Relaxed surfaces of MgAgF5 (P-1)

Miller indices refer to the conventional cell with roughly a = 5.2 Å, b = 5.4 Å, c = 3.8 Å, alpha = 71.5°, beta = 108.0°, gamma = 86.0°. A slab's termination, or an adsorbate's site, needn't be the most stable one. Unless it was free, the lattice is the bulk crystal's, which may come from another functional.

A (001) slab (8 Ag, 40 F and 8 Mg atoms), relaxed in r2SCAN:
56
Lattice="4.9956 0 0 0.6185 10.707 0 0 0 28.3554" pbc="T T F"
F 5.247 10.506 7.561
F 2.884 2.321 8.037
F 3.086 7.892 8.118
F 2.654 5.051 8.294
F 0.599 7.252 8.577
Ag 1.549 3.507 8.752
Ag 1.573 8.901 8.837
Mg 3.799 0.702 8.962
Mg 3.954 6.331 9
F 0.447 2.012 9.141
F 2.633 10.442 9.134
F 5.134 4.71 9.387
F 5.16 9.727 9.968
F 3.293 1.465 10.634
F 3.573 6.677 10.77
F 1.733 3.515 11.523
F 2.08 8.803 11.732
F 0.998 0.747 12.044
F 1.29 6.134 12.051
Mg 2.652 1.863 12.363
Ag 0.321 4.521 12.39
Ag 0.626 9.868 12.449
Mg 2.977 7.185 12.517
F 4.347 2.918 12.728
F 4.638 8.28 12.87
F 3.553 0.223 13.191
F 3.882 5.516 13.238
F 2.045 2.414 14.074
F 2.398 7.538 14.282
F 0.561 4.436 15.117
F 0.89 9.729 15.165
F 4.801 1.672 15.486
F 5.091 7.034 15.627
Mg 1.467 2.767 15.839
Ag 3.817 0.084 15.906
Ag 4.122 5.431 15.965
Mg 1.791 8.089 15.992
F 3.153 3.818 16.304
F 3.445 9.205 16.311
F 2.363 1.149 16.624
F 2.71 6.437 16.832
F 0.87 3.275 17.585
F 1.15 8.487 17.721
F 4.279 0.225 18.388
F 4.305 5.242 18.969
F 3.996 7.94 19.215
F 2.429 10.217 19.221
Mg 0.489 3.621 19.355
Mg 0.644 9.25 19.393
Ag 2.87 1.051 19.519
Ag 2.894 6.445 19.603
F 3.844 2.7 19.778
F 1.789 4.901 20.062
F 1.357 2.06 20.237
F 1.559 7.631 20.319
F 4.81 10.153 20.795
